Relaxed point defects in CdCrO4 (Cmcm)

Each is one defect in a periodic cell, named by the atoms that it adds and removes. Nearby atoms may have rearranged, and its site needn't be the most stable one. Unless it was free, the lattice is the bulk crystal's, which may come from another functional.

Cd in place of one Cr atom (Cd13Cr11O48, charge -4), loosely relaxed in r2SCAN:
72
Lattice="8.5176 -4.3486 0 0 8.6972 6.9633 0 -8.6972 6.9633" pbc="T T T"
O 7.015 -4.541 1.737
Cr 2.765 -1.247 1.738
O 1.338 -0.394 1.744
O 4.02 -0.189 1.736
O 5.737 -6.452 3.077
O 2.851 -2.17 3.084
Cd 2.9 -4.363 3.507
Cd 5.746 -0.059 3.455
Cd 8.51 -4.187 3.571
O 8.468 -2.148 3.758
O -0.001 -2.063 3.921
O 2.751 2.001 3.922
O 5.647 -2.368 3.997
O 7.152 -8.378 5.133
O 1.364 -4.047 5.11
Cr 2.898 -7.566 5.17
Cr 0.007 -3.084 5.186
O 4.314 0.224 5.18
O 4.318 -8.477 5.256
O 7.151 0.317 5.31
Cr 2.896 1.138 5.27
O 1.363 4.646 5.332
Cr 0.005 5.61 5.255
O 6.922 -4.246 5.388
O 4.192 -4.127 5.373
Cr 5.615 -3.215 5.366
O 1.589 0.111 5.379
O 2.757 -6.71 6.522
O 8.515 2.283 6.52
O 0.024 -2.264 6.579
O 2.946 2.115 6.576
O 8.517 -10.846 6.679
O 5.67 -2.224 6.656
Cd 0.002 -8.536 6.876
Cd 2.894 4.338 6.939
Cd 5.74 -8.744 6.985
Cd 2.701 -4.402 7.016
Cd 0.007 -0.033 6.976
Cd 5.69 0.004 6.965
O 2.845 6.534 7.35
O 5.539 -6.405 7.361
O 2.918 -2.007 7.374
O 0.02 2.224 7.374
O 5.738 2.241 7.366
Cd 8.485 -10.207 8.702
O 6.872 -8.754 8.699
Cr 5.663 -5.514 8.705
O 7.138 -4.666 8.708
O 4.429 -4.419 8.707
O 1.536 -4.339 8.707
Cr 2.887 -1.105 8.702
O 1.499 -0.156 8.703
O 7.191 -0.227 8.703
O 4.262 -0.117 8.702
Cr 0.032 3.141 8.704
Cr 5.703 3.163 8.701
O 1.412 4.082 8.705
O 4.295 4.085 8.701
O 5.537 -6.412 10.043
O 2.921 -2.007 10.031
O 0.019 2.221 10.032
Cd 2.708 -4.386 10.395
Cd 0.012 -0.034 10.434
Cd 5.693 0.009 10.437
O 0.022 -2.264 10.828
O 5.682 -2.222 10.761
O 2.942 2.111 10.828
O 6.926 -4.246 12.026
O 4.196 -4.117 12.043
Cr 5.622 -3.211 12.05
O 1.593 0.099 12.027
O 5.661 -2.362 13.417

Cd in place of one Cr atom (Cd13Cr11O48, charge -3, atomic moments summing to 0.8 μB), loosely relaxed in r2SCAN:
72
Lattice="8.5176 -4.3486 0 0 8.6972 6.9633 0 -8.6972 6.9633" pbc="T T T"
O 7.02 -4.522 1.732
Cr 2.745 -1.23 1.738
O 1.319 -0.354 1.748
O 3.996 -0.172 1.731
O 5.733 -6.438 3.069
O 2.836 -2.149 3.081
Cd 2.884 -4.352 3.498
Cd 5.696 -0.012 3.46
Cd 8.486 -4.266 3.57
O 0.016 2.18 3.765
O 8.51 -6.469 3.906
O 2.784 2.009 3.906
O 5.675 -2.341 3.978
O 1.367 -4.071 5.126
O 7.145 -8.402 5.154
Cr 2.885 -7.553 5.184
Cr 0.004 -3.113 5.191
O 4.288 0.221 5.207
O 4.297 -8.466 5.253
O 4.219 -4.115 5.337
Cr 5.637 -3.205 5.338
O 1.563 0.124 5.344
O 7.144 0.294 5.295
Cr 2.879 1.144 5.257
O 1.366 4.627 5.309
Cr 0.002 5.584 5.25
O 6.951 -4.232 5.37
O 2.761 -6.684 6.531
O 8.514 2.225 6.537
O 0.025 -2.267 6.568
O 5.679 -2.228 6.633
O 2.911 2.117 6.561
O 8.462 -10.874 6.677
Cd 2.886 4.35 6.936
Cd 5.721 -8.727 6.993
Cd 2.753 -4.358 7.01
Cd 0.025 -0.037 6.985
Cd 5.697 0.007 6.971
O 5.561 -6.401 7.364
O 2.922 -1.994 7.373
O 0.019 2.225 7.373
O 5.725 2.257 7.364
O 2.82 6.555 7.352
Cd 8.49 -10.187 8.699
O 6.835 -8.829 8.718
Cr 5.679 -5.503 8.705
O 7.149 -4.651 8.703
O 1.568 -4.392 8.69
O 4.447 -4.41 8.702
Cr 2.895 -1.1 8.707
O 1.509 -0.152 8.711
O 7.189 -0.228 8.705
O 4.272 -0.117 8.71
Cr 0.032 3.142 8.702
Cr 5.7 3.175 8.697
O 1.412 4.085 8.7
O 4.296 4.098 8.699
O 2.924 -2.007 10.032
O 0.023 2.223 10.03
O 5.559 -6.392 10.051
Cd 2.735 -4.37 10.385
Cd 0.007 -0.034 10.43
Cd 5.699 0.009 10.442
O 0.018 -2.265 10.839
O 5.692 -2.226 10.79
O 2.931 2.114 10.841
O 1.573 0.119 12.047
O 6.947 -4.235 12.06
O 4.217 -4.126 12.052
Cr 5.631 -3.212 12.077
O 5.636 -2.355 13.442
Cd 0.007 0.082 13.839

Cr in place of one O atom (Cd12Cr13O47, charge +2, atomic moments summing to 3.5 μB), loosely relaxed in r2SCAN:
72
Lattice="8.5176 -4.3486 0 0 8.6972 6.9633 0 -8.6972 6.9633" pbc="T T T"
O 7.108 -4.547 1.739
Cr 2.823 -1.233 1.738
O 4.281 -0.381 1.739
O 1.504 -0.19 1.738
O 5.749 -6.471 3.06
O 2.771 -2.149 3.064
O 0.217 2.486 3.119
Cd 2.892 -4.37 3.482
Cd 5.657 -0.133 3.497
Cd 0.026 0.145 3.454
O 5.668 -2.311 3.867
O 2.907 2.022 3.871
O 8.51 -6.479 4.092
Cr 0.002 5.526 5.136
O 4.23 -8.526 5.168
O 7.158 -8.462 5.24
Cr 2.872 -7.549 5.209
O 1.356 -4.116 5.207
O 7.05 -4.147 5.213
Cr 5.665 -3.19 5.232
O 1.476 0.213 5.208
O 7.162 0.23 5.202
Cr 2.872 1.15 5.231
O 1.36 4.583 5.233
O 4.287 -4.135 5.288
Cr 0.001 -3.169 5.304
O 4.229 0.171 5.269
O 8.509 2.215 6.348
O 5.711 -2.237 6.534
O 2.854 2.101 6.535
O 5.665 -11.007 6.575
O 2.907 -6.679 6.57
O 0.033 -2.34 6.779
Cd 5.654 -8.827 6.944
Cd 0.007 0.074 6.883
Cd 0.027 -8.555 6.987
Cd 2.745 -4.516 7.023
Cd 5.681 -0.001 6.985
Cd 2.894 4.33 6.96
O 0.21 -6.214 7.316
O 5.5 -6.621 7.371
O 2.948 -2.294 7.38
O 0.016 2.227 7.368
O 5.75 2.231 7.376
O 2.773 6.552 7.372
O 7.442 -8.465 8.701
Cr 8.467 -6.819 8.701
Cr 5.604 -5.726 8.702
Cr 0.152 -5.383 8.699
O 7.236 -5.131 8.704
O 4.394 -4.594 8.702
Cr 2.872 -1.377 8.703
O 1.26 -0.746 8.703
O 4.097 -0.258 8.702
O 7.142 -0.256 8.7
Cr 0.014 3.149 8.7
Cr 5.741 3.154 8.702
O 1.385 4.099 8.702
O 4.345 4.082 8.703
O 5.497 -6.625 10.031
O 2.95 -2.296 10.024
O 0.014 2.221 10.026
Cd 2.749 -4.515 10.381
Cd 5.684 -0.006 10.417
Cd 0.007 0.072 10.523
O 0.031 -2.34 10.625
O 5.714 -2.238 10.87
O 2.851 2.099 10.868
O 4.29 -4.136 12.117
O 7.053 -4.144 12.194
Cr 5.667 -3.19 12.174
O 1.477 0.21 12.196

Cr in place of one O atom (Cd12Cr13O47, charge +4, atomic moments summing to 1.8 μB), loosely relaxed in r2SCAN:
72
Lattice="8.5176 -4.3486 0 0 8.6972 6.9633 0 -8.6972 6.9633" pbc="T T T"
Cd 0.263 -0.171 0.054
O 7.119 -4.73 1.599
O 4.32 -0.362 1.693
Cr 2.857 -1.208 1.772
O 1.559 -0.141 1.835
O 7.802 -2.118 2.593
O 5.712 -6.479 3.078
O 2.85 -2.126 3.088
Cd 8.444 -4.216 3.395
Cd 5.655 -0.189 3.448
Cd 2.932 -4.348 3.536
O 5.493 -2.351 3.946
O 2.954 2.314 3.864
O 0.075 -2.155 3.961
O 7.262 0.042 5.045
Cr 0.046 5.414 5.004
Cr 2.872 -7.606 5.094
O 7.018 -4.197 5.138
O 1.461 0.426 5.065
Cr 2.879 1.317 5.148
O 1.485 4.591 5.135
O 4.224 0.31 5.153
O 7.219 -8.308 5.325
O 1.406 -4.023 5.282
Cr 5.636 -3.254 5.273
Cr 0.077 -3.044 5.28
O 4.255 -4.206 5.39
O 8.442 2.055 6.25
O 2.978 -6.801 6.494
O 2.86 2.174 6.517
O 5.799 -2.325 6.583
O 0.103 -2.047 6.663
Cd 5.697 -0.072 6.828
Cd 0.025 0.221 6.799
Cd 5.473 -8.486 6.859
Cd 2.809 -4.692 7.014
O 6.315 -10.698 7.064
Cd 2.765 4.339 7.108
O 0.533 -6.169 7.212
O 5.476 -6.318 7.264
O 5.592 2.089 7.393
O 0.101 2.312 7.353
O 2.708 6.588 7.399
O 3.821 -1.1 7.937
Cr 7.758 -10.156 8.085
O 7.488 -8.423 8.317
O 1.911 -3.222 8.416
Cr 0.065 -2.437 8.561
O 7.048 -0.293 8.64
Cr 5.654 -5.606 8.691
O 7.299 -5.086 8.696
Cr 8.488 -1.179 8.719
Cr 5.694 3.077 8.668
O 4.348 4.08 8.72
O 4.462 -4.442 8.843
O 1.284 -0.749 8.788
O 1.298 4.166 8.843
Cr 2.673 -1.709 8.857
O 5.559 -6.66 9.893
O 8.434 -2.155 10.007
O 3.237 -1.894 10.346
O 0.015 -2.395 10.532
Cd 5.894 0.062 10.451
Cd 8.455 -4.291 10.558
Cd 3.31 -4.206 10.76
O 2.754 2.085 10.799
O 5.963 -2.052 11.292
O 4.27 0.164 11.944
O 1.519 0.099 12.124
O 7.193 -4.05 12.423
Cr 5.957 -2.96 12.606
O 4.519 -3.771 12.661

Cr in place of one O atom (Cd12Cr13O47, charge +6, atomic moments summing to 1.8 μB), loosely relaxed in r2SCAN:
72
Lattice="8.5176 -4.3486 0 0 8.6972 6.9633 0 -8.6972 6.9633" pbc="T T T"
O 7.129 -4.709 1.576
O 4.288 -0.299 1.665
Cr 2.836 -1.189 1.757
O 1.518 -0.16 1.845
O 7.721 -2.105 2.475
O 5.695 -6.427 3.07
O 2.872 -2.088 3.082
Cd 8.438 -4.257 3.391
Cd 2.885 -4.314 3.506
Cd 5.371 -0.07 3.555
O 5.502 -2.254 3.872
O 2.941 2.146 3.874
O 0.104 -2.17 4.094
Cr 0.015 5.274 4.812
O 7.225 -0.053 4.961
Cr 2.805 -7.598 5.097
O 6.991 -4.116 5.079
O 1.429 4.481 5.084
Cr 5.612 -3.167 5.191
O 1.358 0.393 5.158
Cr 2.786 1.261 5.237
O 7.134 -8.29 5.335
O 4.244 -4.148 5.262
O 1.335 -4.065 5.433
Cr 0.023 -3.089 5.377
O 4.106 0.223 5.351
O 8.375 2.072 5.908
O 2.966 -6.849 6.536
O 5.713 -2.269 6.533
O 2.766 2.215 6.532
Cd 5.307 -8.447 6.788
Cd 8.368 -4.057 6.827
O 0.06 -2.012 6.806
Cd 5.736 -0.03 6.866
O 6.297 -10.621 7.022
Cd 3.047 -4.729 6.979
Cd 0.232 8.321 6.993
Cd 2.748 4.368 7.122
O 0.451 -6.647 7.201
O 5.696 -6.351 7.337
O 5.572 2.137 7.374
O 0.113 2.338 7.447
O 2.681 6.609 7.381
Cr 7.802 -10.25 7.955
O 8.092 -8.584 8.028
O 2.151 -3.106 8.281
Cr 0.441 -2.629 8.448
O 4.106 -0.793 8.498
O 7.082 -0.197 8.644
Cr 5.756 -5.572 8.748
Cr 5.68 3.117 8.654
O 4.352 4.135 8.705
O 7.244 -4.766 8.758
Cr 8.501 -1.097 8.772
O 4.415 -4.553 8.854
O 1.395 -0.79 8.901
O 1.309 4.26 8.853
Cr 2.85 -1.61 9.051
O 5.757 -6.609 9.979
O 8.434 -1.998 10.112
O 0.048 -2.69 10.201
Cd 5.805 0.104 10.371
Cd 8.467 -4.167 10.509
O 3.121 -2.07 10.545
Cd 3.354 -4.416 10.807
O 2.679 2.135 10.849
O 5.898 -2.034 11.273
O 4.179 0.15 11.858
O 1.45 0.106 12.107
O 7.134 -4.031 12.363
O 4.506 -3.755 12.649
Cr 5.938 -2.947 12.571

Cr in place of one O atom (Cd12Cr13O47, charge +8), loosely relaxed in r2SCAN:
72
Lattice="8.5176 -4.3486 0 0 8.6972 6.9633 0 -8.6972 6.9633" pbc="T T T"
O 4.335 -0.296 1.733
O 7.148 -4.602 1.803
O 0.125 2.059 1.753
Cr 2.939 -1.218 1.862
O 1.586 -0.22 1.925
O 5.564 -6.271 3.192
O 3.027 -2.026 3.245
Cd 0.046 0.337 3.442
Cd 3.002 -4.192 3.471
Cd 5.738 -0.019 3.466
O 5.809 -2.236 3.831
O 2.949 2.189 3.871
O 2.628 -6.317 4.128
O 0.774 -3.388 4.257
O 6.738 -8.109 5.127
O 1.449 0.37 5.149
O 4.383 -4.076 5.19
O 7.172 -4.085 5.161
Cr 5.778 -3.125 5.174
O 7.188 -0.101 5.242
O 4.234 0.233 5.156
Cr 2.905 1.24 5.179
O 3.744 -8.403 5.327
Cr 0.039 5.168 5.265
O 1.431 4.232 5.362
Cr 8.333 -7.885 5.507
Cr 2.615 -7.211 5.453
O 6.481 -10.683 5.992
O 0.211 -5.201 6.279
O 5.768 -2.225 6.513
O 0.007 -2.363 6.554
O 8.484 1.797 6.55
O 2.97 2.102 6.551
O 2.886 -6.311 6.74
Cd 5.425 -8.502 6.93
Cd 5.631 0.017 6.921
Cd 0.071 0.054 6.858
Cd 2.863 4.28 7.047
Cd 3.39 -4.122 7.136
O 2.793 -2.035 7.244
Cd 0.176 8.123 7.253
O 5.439 -6.325 7.361
O 5.697 2.23 7.492
O 2.777 6.508 7.535
O 8.369 -2.158 7.903
Cr 0.118 -5.167 8.132
O 7.246 -8.768 8.513
O 7.092 -4.596 8.516
O 1.423 -4.338 8.608
Cr 2.795 -1.163 8.605
O 1.428 -0.172 8.624
O 4.173 -0.209 8.624
Cr 5.712 -5.529 8.74
O 4.363 4.247 8.654
O 7.134 -0.032 8.778
Cr 5.696 3.225 8.757
O 1.315 4.16 8.792
O 4.426 -4.496 9.05
Cr 8.428 -0.987 8.958
O 2.756 -2.103 9.918
O 5.942 -6.514 10
Cd 8.49 -5.088 10.143
Cd 5.263 0.278 10.412
Cd 2.739 -4.301 10.514
O 5.308 -2.134 10.575
O 8.347 -1.644 10.706
O 0.139 -2.715 10.828
O 7.192 -3.88 11.562
Cr 5.676 -3.062 11.794
Cr 8.068 -2.311 12.154
O 4.418 -3.931 12.278
O 0.882 0.911 12.604

Cr in place of one O atom (Cd12Cr13O47, charge +3, atomic moments summing to 4.5 μB), loosely relaxed in r2SCAN:
72
Lattice="8.5176 -4.3486 0 0 8.6972 6.9633 0 -8.6972 6.9633" pbc="T T T"
Cd 0.26 -0.135 0.044
O 7.15 -4.769 1.622
O 4.354 -0.311 1.68
Cr 2.904 -1.192 1.754
O 1.578 -0.16 1.824
O 7.811 -2.208 2.571
O 5.708 -6.539 3.047
O 2.91 -2.107 3.072
Cd 8.474 -4.247 3.428
Cd 2.934 -4.34 3.518
Cd 5.652 -0.073 3.468
O 2.903 2.307 3.886
O 5.524 -2.253 3.997
O 0.056 -2.155 3.977
Cr 0.028 5.383 5.018
Cr 2.909 -7.598 5.122
O 7.219 0.041 5.124
O 4.201 0.327 5.143
O 1.438 0.409 5.125
O 7.04 -4.136 5.17
Cr 2.851 1.318 5.173
O 1.45 4.541 5.189
O 7.196 -8.383 5.253
O 1.397 -4.049 5.259
Cr 5.64 -3.213 5.29
Cr 0.044 -3.097 5.265
O 4.261 -4.176 5.352
O 8.461 2.107 6.202
O 3.033 -6.801 6.527
O 2.865 2.178 6.539
O 5.751 -2.334 6.637
O 0.008 -2.158 6.67
Cd 5.528 -8.412 6.858
Cd 5.633 -0.084 6.871
Cd 0.02 0.155 6.891
O 6.301 -10.765 7.011
Cd 2.784 -4.668 6.996
Cd 2.803 4.346 7.102
O 0.536 -6.24 7.185
O 5.672 -6.241 7.259
O 5.612 2.111 7.358
O 0.133 2.291 7.39
O 2.782 6.601 7.384
O 3.787 -0.83 7.987
Cr 7.749 -10.257 8.062
O 7.494 -8.528 8.309
O 1.9 -3.18 8.368
Cr 0.125 -2.625 8.546
O 7.072 -0.303 8.645
Cr 5.655 -5.484 8.686
O 7.054 -4.574 8.749
Cr 5.713 3.056 8.663
Cr 0.005 3.181 8.731
O 4.38 4.078 8.727
O 4.258 -4.557 8.792
O 1.092 -0.869 8.765
O 1.33 4.2 8.819
Cr 2.715 -1.636 8.901
O 5.728 -6.56 9.893
O 8.506 -2.102 10.045
O 3.171 -1.951 10.428
Cd 5.808 -0.022 10.396
O 8.516 -6.887 10.491
Cd 8.51 -4.302 10.505
Cd 3.217 -4.188 10.725
O 2.829 2.102 10.83
O 5.959 -2.115 11.228
O 4.284 0.139 11.981
O 1.535 0.14 12.128
O 7.216 -4.088 12.367
Cr 5.962 -3.014 12.549
O 4.531 -3.843 12.603

Cr in place of one O atom (Cd12Cr13O47, charge +1, atomic moments summing to 2.6 μB), loosely relaxed in r2SCAN:
72
Lattice="8.5176 -4.3486 0 0 8.6972 6.9633 0 -8.6972 6.9633" pbc="T T T"
O 7.116 -4.539 1.737
Cr 2.824 -1.229 1.737
O 4.271 -0.368 1.739
O 1.499 -0.192 1.737
O 5.761 -6.466 3.057
O 2.77 -2.148 3.063
O 0.243 2.46 3.164
Cd 2.907 -4.37 3.498
Cd 5.707 -0.092 3.47
Cd 0.036 0.175 3.473
O 5.632 -2.282 3.906
O 2.938 2.002 3.909
O 0.012 -2.092 4.096
O 4.234 -8.564 5.167
O 7.154 -8.448 5.206
Cr 2.889 -7.569 5.178
O 1.355 -4.121 5.184
O 7.029 -4.142 5.205
O 7.157 0.244 5.237
Cr 0.005 5.537 5.154
O 4.266 -4.123 5.326
Cr 0.004 -3.16 5.285
Cr 5.643 -3.184 5.258
O 4.235 0.134 5.273
O 1.472 0.222 5.254
Cr 2.889 1.129 5.264
O 1.359 4.579 5.253
O 0.011 6.603 6.344
O 5.632 -10.98 6.539
O 2.937 -6.699 6.536
O 5.715 -2.249 6.573
O 2.903 2.084 6.569
O 0.027 -2.361 6.776
Cd 8.477 -4.308 6.904
Cd 2.908 4.328 6.942
Cd 5.704 -8.789 6.971
Cd 0.036 -8.522 6.967
Cd 5.683 -0.009 6.994
Cd 2.626 -4.562 7.087
O 0.232 -6.235 7.266
O 5.551 -6.572 7.366
O 2.95 -2.308 7.387
O 0.037 2.218 7.371
O 5.761 2.237 7.376
O 2.773 6.551 7.373
O 7.401 -8.523 8.703
Cr 8.516 -6.917 8.702
Cr 5.608 -5.664 8.7
Cr 0.167 -5.455 8.698
O 7.147 -4.919 8.702
O 4.328 -4.607 8.699
Cr 2.867 -1.384 8.702
O 1.254 -0.766 8.702
O 4.096 -0.259 8.703
O 7.163 -0.257 8.701
Cr 0.034 3.141 8.7
Cr 5.753 3.163 8.7
O 1.409 4.085 8.702
O 4.355 4.091 8.702
O 5.548 -6.574 10.034
O 2.95 -2.31 10.017
O 0.036 2.214 10.027
Cd 2.63 -4.562 10.316
Cd 5.684 -0.011 10.41
Cd 8.477 -4.309 10.5
O 0.024 -2.36 10.627
O 5.716 -2.246 10.835
O 2.903 2.085 10.838
O 4.268 -4.123 12.079
Cr 5.644 -3.182 12.149
O 1.472 0.223 12.149
O 7.03 -4.14 12.2

Cr in place of one O atom (Cd12Cr13O47, charge +5, atomic moments summing to 2.7 μB), loosely relaxed in r2SCAN:
72
Lattice="8.5176 -4.3486 0 0 8.6972 6.9633 0 -8.6972 6.9633" pbc="T T T"
O 7.11 -4.684 1.57
O 4.326 -0.362 1.676
Cr 2.852 -1.204 1.763
O 1.557 -0.134 1.824
O 7.746 -2.099 2.52
O 5.716 -6.43 3.069
O 2.849 -2.105 3.089
Cd 8.449 -4.267 3.372
Cd 2.893 -4.333 3.518
Cd 5.519 -0.171 3.532
O 5.501 -2.349 3.859
O 2.998 2.276 3.877
O 0.077 -2.184 3.982
O 7.245 0.024 5.005
Cr 0.046 5.372 4.963
Cr 2.826 -7.57 5.085
O 7.027 -4.173 5.092
O 1.43 0.437 5.052
O 1.47 4.536 5.133
Cr 5.64 -3.234 5.2
Cr 2.852 1.311 5.18
O 4.27 -4.201 5.315
O 1.383 -4.059 5.316
Cr 0.067 -3.065 5.306
O 4.172 0.274 5.253
O 7.181 -8.304 5.359
O 8.429 2.03 6.197
O 2.973 -6.758 6.481
O 5.775 -2.298 6.506
O 2.81 2.188 6.531
O 0.128 -2.041 6.666
Cd 5.354 -8.493 6.79
Cd 8.514 -4.123 6.772
Cd 5.72 -0.058 6.855
Cd 2.916 -4.632 6.991
Cd 0.244 8.435 7.014
O 6.334 -10.646 7.061
Cd 2.721 4.342 7.119
O 5.506 -6.364 7.281
O 0.531 -6.273 7.275
O 5.587 2.117 7.383
O 0.071 2.289 7.385
O 2.694 6.586 7.397
Cr 7.77 -10.108 8.05
O 3.979 -1.044 8.18
O 7.746 -8.435 8.292
O 1.992 -3.145 8.349
Cr 0.161 -2.404 8.548
Cr 5.691 -5.644 8.703
O 7.35 -5.142 8.7
Cr 8.468 -1.193 8.744
O 7.041 -0.291 8.658
Cr 5.681 3.111 8.652
O 4.329 4.101 8.705
O 1.348 -0.725 8.804
O 4.508 -4.472 8.856
Cr 2.737 -1.689 8.943
O 1.278 4.153 8.857
O 5.592 -6.688 9.913
O 8.398 -2.153 10.042
Cd 5.878 0.113 10.435
Cd 8.484 -4.298 10.536
O 0.068 -2.445 10.483
O 3.134 -1.988 10.469
Cd 3.325 -4.261 10.783
O 2.693 2.109 10.791
O 5.927 -2.033 11.315
O 4.208 0.18 11.879
O 1.469 0.14 12.155
O 7.165 -4.049 12.382
Cr 5.972 -2.954 12.609
O 4.539 -3.748 12.685

Cr in place of one O atom (Cd12Cr13O47, charge +7, atomic moments summing to 0.9 μB), loosely relaxed in r2SCAN:
72
Lattice="8.5176 -4.3486 0 0 8.6972 6.9633 0 -8.6972 6.9633" pbc="T T T"
O 7.156 -4.687 1.562
O 4.276 -0.298 1.65
Cr 2.825 -1.189 1.754
O 1.513 -0.156 1.854
O 7.722 -2.132 2.442
O 5.73 -6.407 3.069
O 2.878 -2.081 3.082
Cd 8.451 -4.277 3.408
Cd 2.905 -4.309 3.5
Cd 5.283 -0.043 3.568
O 5.538 -2.221 3.859
O 2.903 2.118 3.89
O 0.118 -2.165 4.119
Cr 8.516 0.905 4.775
O 7.225 -0.069 4.913
Cr 2.796 -7.599 5.078
O 7.002 -4.101 5.084
O 1.399 4.468 5.056
O 4.257 -4.108 5.246
Cr 5.634 -3.137 5.18
O 1.341 0.371 5.212
Cr 2.759 1.257 5.271
O 7.151 -8.28 5.372
Cr 0.038 -3.082 5.4
O 4.089 0.232 5.395
O 1.343 -4.053 5.458
O 8.344 2.066 5.845
O 2.957 -6.858 6.523
O 5.738 -2.241 6.522
O 2.737 2.234 6.548
Cd 5.266 -8.431 6.778
Cd 8.343 -4.027 6.864
O 0.055 -2.015 6.888
Cd 5.705 -0.021 6.902
O 6.301 -10.625 7.012
Cd 3.117 -4.746 6.966
Cd 0.254 8.27 6.979
Cd 2.765 4.378 7.135
O 0.442 -6.718 7.177
O 5.727 -6.354 7.36
O 5.587 2.158 7.372
O 2.651 6.612 7.375
O 0.116 2.372 7.464
Cr 7.8 -10.31 7.918
O 8.171 -8.616 8.018
O 2.148 -3.156 8.277
Cr 0.443 -2.747 8.434
O 4.113 -0.829 8.554
O 7.091 -0.145 8.642
Cr 5.705 3.136 8.654
O 4.38 4.158 8.709
Cr 5.769 -5.561 8.767
O 7.229 -4.712 8.777
Cr 8.505 -1.052 8.78
O 4.418 -4.554 8.856
O 1.396 -0.822 8.896
O 1.321 4.293 8.859
Cr 2.838 -1.643 9.068
O 5.768 -6.591 10.006
O 0.019 -2.706 10.094
O 8.427 -1.936 10.133
Cd 5.812 0.116 10.371
Cd 8.479 -4.097 10.484
O 3.067 -2.125 10.562
Cd 3.377 -4.463 10.814
O 2.666 2.142 10.839
O 5.883 -2.035 11.262
O 4.174 0.153 11.834
O 1.442 0.101 12.087
O 7.13 -4.033 12.343
O 4.503 -3.77 12.641
Cr 5.93 -2.958 12.551

Cr in place of one O atom (Cd12Cr13O47, charge -1, atomic moments summing to 4.4 μB), loosely relaxed in r2SCAN:
72
Lattice="8.5176 -4.3486 0 0 8.6972 6.9633 0 -8.6972 6.9633" pbc="T T T"
O 7.093 -4.511 1.744
Cr 2.873 -1.18 1.738
O 4.313 -0.307 1.747
O 1.535 -0.163 1.736
O 5.736 -6.429 3.062
O 2.822 -2.105 3.059
O 0.222 2.42 3.173
Cd 2.86 -4.338 3.521
Cd 5.769 -0.029 3.494
Cd 0.047 0.147 3.479
O 5.637 -2.244 3.904
O 2.948 2.059 3.921
O 0.044 -2.037 4.065
O 4.227 -8.537 5.198
O 7.109 -8.447 5.189
Cr 2.896 -7.529 5.192
O 1.371 -4.126 5.189
O 7.039 -4.112 5.206
Cr 5.65 -3.16 5.248
Cr 0.015 5.552 5.191
Cr 8.501 -7.488 5.258
O 4.286 -4.11 5.298
O 4.229 0.166 5.264
O 1.481 0.274 5.266
O 7.119 0.257 5.265
Cr 2.897 1.174 5.27
O 1.375 4.552 5.251
O 8.514 2.309 6.381
O 5.643 -10.949 6.541
O 2.945 -6.644 6.54
O 5.702 -2.243 6.577
O 2.928 2.112 6.589
O 8.514 -6.704 6.802
Cd 8.478 -4.352 6.913
Cd 2.872 4.364 6.927
Cd 5.762 -8.74 6.969
Cd 0.03 -8.552 6.966
Cd 5.687 0 6.999
Cd 2.526 -4.492 7.091
O 0.218 -6.28 7.274
O 2.941 -2.261 7.336
O 5.608 -6.511 7.37
O 0.054 2.199 7.376
O 5.736 2.271 7.385
O 2.827 6.599 7.376
O 7.409 -8.54 8.703
Cr 5.594 -5.588 8.699
Cr 0.145 -5.493 8.705
O 7.037 -4.7 8.708
O 4.237 -4.632 8.688
Cr 0.067 -2.603 8.707
Cr 2.882 -1.365 8.692
O 1.221 -0.779 8.694
O 7.174 -0.272 8.71
O 4.148 -0.231 8.712
Cr 0.043 3.127 8.705
Cr 5.724 3.199 8.706
O 1.41 4.091 8.702
O 4.326 4.128 8.708
O 5.595 -6.504 10.032
O 2.934 -2.283 10.04
O 0.058 2.195 10.03
Cd 2.534 -4.508 10.288
Cd 5.675 0.008 10.413
Cd 8.494 -4.354 10.492
O 0.034 -2.356 10.614
O 5.7 -2.232 10.831
O 2.928 2.105 10.836
O 4.285 -4.107 12.102
O 7.037 -4.108 12.186
Cr 5.649 -3.158 12.153
O 1.477 0.27 12.156

Cr in place of one Cd atom (Cd11Cr13O48, charge +4), loosely relaxed in r2SCAN:
72
Lattice="8.5176 -4.3486 0 0 8.6972 6.9633 0 -8.6972 6.9633" pbc="T T T"
O 7.262 -4.658 1.319
O 1.265 -0.301 1.317
Cr 2.779 -1.204 1.53
O 4.106 -0.217 1.614
O 5.863 -6.418 2.929
O 2.691 -2.06 2.879
O 0.024 2.094 3.059
Cd 5.628 0.001 3.447
Cd 2.81 -4.347 3.46
Cd 0.033 -0.114 3.468
O 0.041 -2.277 3.824
O 5.73 -2.184 3.826
O 2.819 2.174 3.929
O 4.305 -4.095 5.094
O 7.061 -4.123 5.131
Cr 5.7 -3.15 5.13
O 4.092 -8.504 5.226
O 7.119 -8.453 5.184
O 1.372 -4.131 5.237
Cr 0.005 -3.163 5.186
O 1.478 0.22 5.182
O 4.231 0.255 5.193
Cr 2.836 1.194 5.221
Cr 0 5.76 5.248
O 7.187 0.461 5.295
O 1.359 4.828 5.26
Cr 2.772 -7.513 5.359
O 8.508 -6.574 6.491
O 5.695 -2.281 6.49
O 0.001 6.928 6.525
O 2.945 -6.553 6.622
O 2.818 2.058 6.588
O 5.605 -10.887 6.665
Cd 5.698 -8.605 6.915
Cd 2.928 -4.259 6.906
Cd 0.001 -0.005 6.936
Cd 5.59 -0.109 6.978
Cd 2.823 4.24 6.978
O 2.892 6.526 7.225
O 5.694 -6.427 7.309
O 5.59 2.184 7.282
O 8.511 -11.296 7.392
O 2.83 -2.089 7.399
O 0.011 2.215 7.387
Cr 5.747 3.142 8.548
O 7.158 -9.181 8.635
O 1.335 -4.823 8.602
Cr 8.517 -10.118 8.657
Cr 5.681 -5.553 8.669
O 4.293 -4.607 8.69
O 7.045 -4.584 8.695
Cr 8.513 -1.205 8.698
O 1.463 -0.239 8.741
O 7.147 -0.238 8.654
O 1.398 4.086 8.707
O 4.424 4.133 8.667
Cr 2.822 -1.213 8.754
O 4.22 -0.273 8.791
O 5.696 -6.521 9.971
O 2.787 -2.172 10.065
O 8.479 -2.099 10.058
Cd 2.883 -4.357 10.432
Cd 8.491 -4.253 10.402
Cd 5.712 -0.024 10.43
O 8.489 -6.436 10.853
O 5.843 -2.318 11.016
O 2.637 2.044 10.979
O 4.406 -4.148 12.276
Cr 5.733 -3.165 12.369
O 7.243 -4.07 12.613
O 1.256 0.288 12.61
Cr 8.516 -4.358 13.914
